Relaxed crystal structures

Nb2In2C (P-3m1), relaxed in r2SCAN:
{"group": "P-3m1", "cell": {"a": 3.223, "c": 9.736}, "sites": [["C", "1a", 0, 0, 0], ["Nb", "2d", "1/3", "2/3", 0.1198], ["In", "2d", "2/3", "1/3", 0.3656]]}

Nb2In2C (P63/mmc), relaxed in r2SCAN:
{"group": "P6_3/mmc", "cell": {"a": 3.205, "c": 19.977}, "sites": [["C", "2a", 0, 0, 0], ["Nb", "4f", "1/3", "2/3", 0.0593], ["In", "4f", "1/3", "2/3", 0.6793]]}

InNb2CS2 (R-3m), relaxed in r2SCAN:
{"group": "R-3m", "cell": {"a": 3.305, "c": 34.111}, "sites": [["In", "3a", 0, 0, 0], ["C", "3b", 0, 0, 0.5], ["S", "6c", 0, 0, 0.0848], ["Nb", "6c", 0, 0, 0.2008]]}

Nb4InB6S2 (P-6m2), relaxed in r2SCAN:
{"group": "P-6m2", "cell": {"a": 3.159, "c": 18.926}, "sites": [["B", "1c", "1/3", "2/3", 0], ["B", "1e", "2/3", "1/3", 0], ["Nb", "2g", 0, 0, 0.0868], ["B", "2h", "1/3", "2/3", 0.175], ["B", "2i", "2/3", "1/3", 0.1724], ["Nb", "2g", 0, 0, 0.258], ["S", "2h", "1/3", "2/3", 0.3454], ["In", "1d", "1/3", "2/3", 0.5]]}

GaNbSi2N4 (P-6m2), relaxed in r2SCAN:
{"group": "P-6m2", "cell": {"a": 2.946, "c": 12.275}, "sites": [["Nb", "1a", 0, 0, 0], ["N", "2h", "1/3", "2/3", 0.104], ["Si", "2h", "1/3", "2/3", 0.2409], ["N", "2i", "2/3", "1/3", 0.2881], ["Ga", "1f", "2/3", "1/3", 0.5]]}

Ti4Nb2InB10S2 (P-6m2), relaxed in r2SCAN:
{"group": "P-6m2", "cell": {"a": 3.087, "c": 25.214}, "sites": [["B", "1c", "1/3", "2/3", 0], ["B", "1e", "2/3", "1/3", 0], ["Ti", "2g", 0, 0, 0.0634], ["B", "2h", "1/3", "2/3", 0.1266], ["B", "2i", "2/3", "1/3", 0.1262], ["Ti", "2g", 0, 0, 0.1902], ["B", "2h", "1/3", "2/3", 0.2524], ["B", "2i", "2/3", "1/3", 0.2515], ["Nb", "2g", 0, 0, 0.3182], ["S", "2h", "1/3", "2/3", 0.3844], ["In", "1d", "1/3", "2/3", 0.5]]}

Ti4Nb2CdB10S2 (P-6m2), relaxed in r2SCAN:
{"group": "P-6m2", "cell": {"a": 3.077, "c": 25.43}, "sites": [["B", "1c", "1/3", "2/3", 0], ["B", "1e", "2/3", "1/3", 0], ["Ti", "2g", 0, 0, 0.0627], ["B", "2h", "1/3", "2/3", 0.1256], ["B", "2i", "2/3", "1/3", 0.1253], ["Ti", "2g", 0, 0, 0.1888], ["B", "2h", "1/3", "2/3", 0.2503], ["B", "2i", "2/3", "1/3", 0.2499], ["Nb", "2g", 0, 0, 0.3159], ["S", "2h", "1/3", "2/3", 0.3816], ["Cd", "1d", "1/3", "2/3", 0.5]]}

Ti4Nb2SnB10S2 (P-6m2), relaxed in r2SCAN:
{"group": "P-6m2", "cell": {"a": 3.095, "c": 25.069}, "sites": [["B", "1c", "1/3", "2/3", 0], ["B", "1e", "2/3", "1/3", 0], ["Ti", "2g", 0, 0, 0.0637], ["B", "2h", "1/3", "2/3", 0.1272], ["B", "2i", "2/3", "1/3", 0.1267], ["Ti", "2g", 0, 0, 0.191], ["B", "2h", "1/3", "2/3", 0.2535], ["B", "2i", "2/3", "1/3", 0.2525], ["Nb", "2g", 0, 0, 0.3197], ["S", "2h", "1/3", "2/3", 0.3861], ["Sn", "1d", "1/3", "2/3", 0.5]]}

Ti4Nb2CdB10O2 (P-6m2), relaxed in r2SCAN:
{"group": "P-6m2", "cell": {"a": 3.027, "c": 23.722}, "sites": [["B", "1c", "1/3", "2/3", 0], ["B", "1e", "2/3", "1/3", 0], ["Ti", "2g", 0, 0, 0.0678], ["B", "2h", "1/3", "2/3", 0.1358], ["B", "2i", "2/3", "1/3", 0.1353], ["Ti", "2g", 0, 0, 0.2039], ["B", "2h", "1/3", "2/3", 0.2706], ["B", "2i", "2/3", "1/3", 0.2702], ["Nb", "2g", 0, 0, 0.3407], ["O", "2h", "1/3", "2/3", 0.3915], ["Cd", "1d", "1/3", "2/3", 0.5]]}

Ti4Nb2HgB10O2 (P-6m2), relaxed in r2SCAN:
{"group": "P-6m2", "cell": {"a": 3.028, "c": 24.197}, "sites": [["B", "1c", "1/3", "2/3", 0], ["B", "1e", "2/3", "1/3", 0], ["Ti", "2g", 0, 0, 0.0664], ["B", "2h", "1/3", "2/3", 0.1331], ["B", "2i", "2/3", "1/3", 0.1326], ["Ti", "2g", 0, 0, 0.1998], ["B", "2h", "1/3", "2/3", 0.2651], ["B", "2i", "2/3", "1/3", 0.2651], ["Nb", "2g", 0, 0, 0.3342], ["O", "2h", "1/3", "2/3", 0.3831], ["Hg", "1d", "1/3", "2/3", 0.5]]}

Hf2Ti2Nb2CdB10O2 (P-6m2), relaxed in r2SCAN:
{"group": "P-6m2", "cell": {"a": 3.084, "c": 24.099}, "sites": [["B", "1c", "1/3", "2/3", 0], ["B", "1e", "2/3", "1/3", 0], ["Ti", "2g", 0, 0, 0.0663], ["B", "2h", "1/3", "2/3", 0.1314], ["B", "2i", "2/3", "1/3", 0.1313], ["Nb", "2g", 0, 0, 0.2009], ["B", "2h", "1/3", "2/3", 0.2701], ["B", "2i", "2/3", "1/3", 0.2735], ["Hf", "2g", 0, 0, 0.3438], ["O", "2h", "1/3", "2/3", 0.3918], ["Cd", "1d", "1/3", "2/3", 0.5]]}

Ti4Nb2SnB10S2 (P-3m1), relaxed in r2SCAN:
{"group": "P-3m1", "cell": {"a": 3.089, "c": 51.349}, "sites": [["Sn", "2c", 0, 0, 0.0301], ["S", "2c", 0, 0, 0.0895], ["Nb", "2d", "1/3", "2/3", 0.122], ["B", "2c", 0, 0, 0.1543], ["B", "2d", "2/3", "1/3", 0.1547], ["Ti", "2d", "1/3", "2/3", 0.1848], ["B", "2c", 0, 0, 0.2159], ["B", "2d", "2/3", "1/3", 0.2162], ["Ti", "2d", "1/3", "2/3", 0.2471], ["B", "2c", 0, 0, 0.278], ["B", "2d", "2/3", "1/3", 0.2782], ["Ti", "2d", "1/3", "2/3", 0.3092], ["B", "2c", 0, 0, 0.3401], ["B", "2d", "2/3", "1/3", 0.3403], ["Ti", "2d", "1/3", "2/3", 0.3714], ["B", "2c", 0, 0, 0.4019], ["B", "2d", "2/3", "1/3", 0.4018], ["Nb", "2d", "1/3", "2/3", 0.4343], ["S", "2d", "2/3", "1/3", 0.4668]]}

Ti4Nb2SnB10S2 (P-6m2), relaxed in r2SCAN:
{"group": "P-6m2", "cell": {"a": 3.085, "c": 26.536}, "sites": [["B", "1c", "1/3", "2/3", 0], ["B", "1e", "2/3", "1/3", 0], ["Ti", "2g", 0, 0, 0.0601], ["B", "2h", "1/3", "2/3", 0.1203], ["B", "2i", "2/3", "1/3", 0.12], ["Ti", "2g", 0, 0, 0.1808], ["B", "2h", "1/3", "2/3", 0.2395], ["B", "2i", "2/3", "1/3", 0.2395], ["Nb", "2g", 0, 0, 0.3024], ["S", "2h", "1/3", "2/3", 0.3653], ["Sn", "1b", 0, 0, 0.5]]}
